Relaxed surfaces of Ga3AlAs4 (P-43m)

Miller indices refer to the conventional cell with roughly a = 5.8 Å. A slab's termination, or an adsorbate's site, needn't be the most stable one. Unless it was free, the lattice is the bulk crystal's, which may come from another functional.

A (110) slab (3 Al, 12 As and 9 Ga atoms), relaxed in r2SCAN with the first 8 atoms held:
24
Lattice="5.6707 0 0 0 8.0196 0 0 0 23.9665" pbc="T T F"
As 1.416 0 10.984
Ga 2.835 2.005 10.982
As 1.416 4.01 10.98
Ga 2.835 6.015 10.982
Al 0 0 12.987
As 4.254 2.003 12.987
Ga 0 4.01 12.987
As 4.254 6.017 12.987
As 1.259 0 6.755
As 1.274 4.01 6.774
Ga 2.444 1.998 7.435
Ga 2.444 6.021 7.435
Ga 0.044 0 8.915
Al 0.043 4.01 8.909
As 4.293 2.005 8.991
As 4.293 6.014 8.991
As 1.449 0 14.978
As 1.445 4.01 14.993
Ga 2.877 2.008 15.056
Ga 2.877 6.012 15.056
Ga 5.283 0 16.555
Al 5.269 4.01 16.551
As 4.091 1.999 17.211
As 4.091 6.021 17.211

A (100) slab (3 Al, 12 As and 9 Ga atoms), relaxed in r2SCAN:
24
Lattice="5.6707 0 0 0 5.6707 0 0 0 30.9521" pbc="T T F"
Ga 2.835 0 8.143
As 4.444 1.611 8.278
As 1.227 4.059 8.278
Al 0 0 9.778
Ga 2.835 2.835 9.805
As 1.411 1.41 11.227
As 4.259 4.261 11.227
Ga 2.835 0 12.644
Ga 0 2.835 12.642
As 4.255 1.417 14.062
As 1.416 4.254 14.062
Al 0 0 15.476
Ga 2.835 2.835 15.476
As 1.417 1.416 16.89
As 4.254 4.255 16.89
Ga 2.835 0 18.31
Ga 0 2.835 18.308
As 4.261 1.411 19.725
As 1.41 4.259 19.725
Ga 2.835 2.835 21.147
Al 0 0 21.174
As 1.611 1.227 22.674
As 4.059 4.444 22.674
Ga 0 2.835 22.809

A (331) slab (8 Al, 32 As and 24 Ga atoms), relaxed in r2SCAN with the first 24 atoms held:
64
Lattice="8.0196 0 0 4.0098 17.4782 0 0 0 24.6725" pbc="T T F"
As 2.003 2.301 10.873
As 6.017 2.301 10.873
As 4.01 11.038 10.87
As 8.02 11.037 10.874
Ga 4.01 3.68 11.198
Al 8.02 3.68 11.198
Ga 6.015 12.419 11.198
Ga 10.024 12.419 11.198
As 2.003 7.821 12.174
As 6.017 7.821 12.174
As 4.01 16.557 12.171
As 8.02 16.556 12.175
Ga 2.005 0.46 12.499
Ga 6.015 0.46 12.499
Ga 4.01 9.199 12.499
Al 8.02 9.199 12.499
As 4.01 4.598 13.476
As 8.02 4.599 13.472
As 6.017 13.34 13.475
As 10.022 13.34 13.475
Ga 2.005 5.979 13.8
Ga 6.015 5.979 13.8
Ga 4.01 14.719 13.8
Al 8.02 14.719 13.8
As 1.998 3.042 6.763
As 6.022 3.043 6.763
Al 4.01 4.034 7.648
Ga 8.02 4.03 7.667
As 2.001 8.619 8
As 6.019 8.619 8
As 8.02 17.261 8.085
Ga 2.146 1.287 8.527
Ga 5.873 1.287 8.527
As 8.019 0.1 8.79
Al 4.01 9.6 8.924
Ga 8.02 9.616 8.918
As 6.046 14.108 9.462
As 9.993 14.108 9.462
As 4.01 5.532 9.57
As 8.019 5.538 9.59
Ga 2.01 6.94 9.815
Ga 6.01 6.94 9.815
Al 4.01 15.391 9.93
Ga 8.02 15.57 9.87
Ga 6.097 11.324 14.692
Ga 9.942 11.324 14.692
As 2.001 1.408 14.779
As 6.018 1.408 14.779
As 8.02 9.921 14.927
As 4.01 10.085 14.899
Al 4.01 2.766 15.173
Ga 8.02 2.775 15.178
Ga 6.021 16.713 15.841
Ga 10.018 16.713 15.841
Al 4.01 7.862 15.938
As 1.849 6.92 16.126
As 6.171 6.92 16.126
As 4.01 15.4 16.189
As 8.02 15.396 16.198
Ga 2.023 4.727 17.143
Ga 5.996 4.727 17.143
Ga 8.02 8.501 17.263
As 4.01 3.423 17.557
As 8.02 3.454 17.56

A (310) slab (6 Al, 24 As and 18 Ga atoms), relaxed in r2SCAN with the first 24 atoms held:
48
Lattice="5.6707 0 0 0 17.9323 0 0 0 27.3892" pbc="T T F"
As 1.416 0.898 11.451
Ga 0 5.38 11.453
As 1.416 9.862 11.455
Al 0 14.346 11.453
Ga 2.835 2.69 12.35
Ga 2.835 11.656 12.35
As 4.254 16.137 12.349
As 4.254 7.175 12.351
Ga 0 0 13.246
As 1.416 4.482 13.248
Al 0 8.966 13.246
As 1.416 13.45 13.245
As 4.254 1.795 14.144
Ga 2.835 6.276 14.143
As 4.254 10.758 14.142
Ga 2.835 15.242 14.143
Al 0 3.586 15.04
As 1.416 8.07 15.038
Ga 0 12.553 15.04
As 1.416 17.035 15.041
Ga 2.835 0.897 15.936
As 4.254 5.378 15.935
Ga 2.835 9.863 15.936
As 4.254 14.348 15.937
As 1.169 2.872 7.738
Ga 2.803 1.304 8.117
As 4.393 17.692 8.679
Ga 2.383 4.38 9.263
As 1.173 6.409 9.488
As 1.224 15.363 9.503
Al 5.621 1.715 9.636
Ga 2.853 13.791 9.891
As 4.265 3.564 10.549
As 4.478 12.319 10.532
Ga 2.808 17.002 10.549
Ga 2.459 7.828 10.949
Ga 5.302 7.41 16.457
As 1.414 11.664 16.85
As 1.635 2.929 16.857
Al 5.645 16.176 16.854
Ga 0.015 1.45 17.5
Ga 2.775 13.523 17.731
As 3.999 8.825 17.901
As 4.06 17.807 17.894
Al 5.194 10.867 18.138
As 1.553 15.478 18.712
Ga 5.628 13.936 19.272
As 3.994 12.372 19.663

A (310) slab (12 Al, 48 As and 36 Ga atoms), relaxed in r2SCAN:
96
Lattice="11.3414 0 0 0 17.9323 0 0 0 24.7012" pbc="T T F"
As 4.812 4.787 7.024
As 4.817 13.744 7.027
As 1.354 2.81 7.635
As 6.628 3.135 7.602
As 1.348 11.799 7.613
As 6.614 12.074 7.593
Ga 2.23 0.61 7.731
Ga 2.209 9.581 7.726
Al 5.368 6.737 8.311
Ga 5.376 15.688 8.297
Al 0.464 7.907 8.386
Ga 0.502 16.879 8.35
As 9.768 0.098 8.528
As 9.736 9.074 8.515
Ga 3.006 4.271 8.693
As 4.364 8.929 8.699
Ga 2.995 13.235 8.702
As 4.366 17.872 8.715
Ga 8.065 4.302 9.113
Ga 8.063 13.255 9.09
Ga 11.309 10.792 9.428
Al 11.316 1.815 9.45
Al 5.715 1.879 9.58
As 1.56 6.148 9.64
Ga 5.724 10.847 9.602
As 1.574 15.126 9.65
As 7.181 6.402 9.83
As 7.182 15.35 9.835
As 9.933 3.594 10.487
Ga 8.667 8.242 10.527
As 9.923 12.563 10.478
Ga 8.672 17.202 10.523
Ga 2.924 8.021 10.582
Ga 2.924 16.989 10.606
As 4.277 3.54 10.662
As 4.277 12.513 10.668
As 1.428 0.914 11.332
As 1.426 9.869 11.322
As 7.098 0.951 11.407
Ga 0.061 5.359 11.432
As 7.097 9.921 11.432
Al 0.057 14.328 11.416
Ga 5.711 5.35 11.563
Al 5.719 14.317 11.562
Ga 8.499 2.736 12.324
As 9.997 7.182 12.289
Ga 8.496 11.716 12.332
As 9.989 16.142 12.293
Ga 2.828 2.644 12.377
As 4.318 7.17 12.408
Ga 2.825 11.596 12.369
As 4.327 16.13 12.412
Ga 0.041 0.03 13.139
Al 0.049 8.995 13.14
Ga 5.732 0.02 13.269
As 1.427 4.428 13.294
Al 5.728 8.984 13.285
As 1.427 13.391 13.269
As 7.099 4.465 13.369
As 7.097 13.443 13.379
As 9.947 1.84 14.039
As 9.948 10.799 14.034
Ga 8.595 6.323 14.095
Ga 8.595 15.291 14.119
As 4.262 1.786 14.214
Ga 3.001 6.11 14.178
As 4.252 10.749 14.223
Ga 2.996 15.07 14.174
As 1.511 7.962 14.866
As 1.51 16.91 14.871
Al 0.044 3.501 15.121
As 7.245 8.186 15.051
Ga 0.054 12.465 15.099
As 7.231 17.164 15.061
Al 5.645 3.564 15.251
Ga 5.638 12.52 15.273
Ga 2.394 1.078 15.588
Ga 2.392 10.057 15.611
Ga 8.676 1.109 16.008
As 10.037 5.44 15.986
Ga 8.666 10.077 16
As 10.035 14.383 16.002
As 4.098 5.282 16.174
As 4.065 14.238 16.186
Al 6.135 15.405 16.315
Ga 6.173 6.433 16.351
Ga 11.047 7.624 16.405
Al 11.039 16.575 16.39
Ga 7.901 4.77 16.97
Ga 7.88 13.731 16.976
As 0.957 2.245 17.099
As 7.025 2.57 17.066
As 0.944 11.238 17.108
As 7.019 11.513 17.089
As 10.483 0.593 17.677
As 10.488 9.568 17.674

A (110) slab (6 Al, 24 As and 18 Ga atoms), relaxed in r2SCAN:
48
Lattice="8.0196 0 0 0 11.3414 0 0 0 25.9733" pbc="T T F"
As 0 10.048 6.725
As 4.01 10.022 6.77
Ga 1.989 8.94 7.426
Ga 6.03 8.94 7.426
As 2.01 1.492 8.701
As 6.009 1.492 8.701
Ga 0 0.104 8.847
Al 4.01 0.084 8.865
As 1.997 7.012 8.955
As 6.022 7.012 8.955
Ga 0 5.787 9.484
Al 4.01 5.805 9.47
Ga 2.011 2.587 10.827
Ga 6.008 2.587 10.827
As 0 9.888 10.879
As 4.01 9.887 10.885
As 0 4.036 11.079
As 4.01 4.047 11.054
Ga 2.002 8.488 11.082
Ga 6.018 8.488 11.082
Al 0 11.222 12.931
Ga 4.01 11.222 12.938
As 2.004 1.307 12.957
As 6.016 1.307 12.957
Al 0 5.551 13.043
Ga 4.01 5.551 13.035
As 2.004 6.978 13.016
As 6.016 6.978 13.016
Ga 2.002 2.817 14.892
Ga 6.018 2.817 14.892
As 0 9.707 14.895
As 4.01 9.718 14.919
As 0 4.218 15.094
As 4.01 4.216 15.088
Ga 2.011 8.258 15.146
Ga 6.008 8.258 15.146
Ga 0 0.116 16.489
Al 4.01 0.134 16.503
As 1.997 1.341 17.019
As 6.022 1.341 17.019
Ga 0 5.774 17.127
Al 4.01 5.754 17.108
As 2.01 7.162 17.273
As 6.009 7.162 17.273
Ga 1.989 3.269 18.548
Ga 6.03 3.269 18.548
As 0 4.377 19.248
As 4.01 4.351 19.204
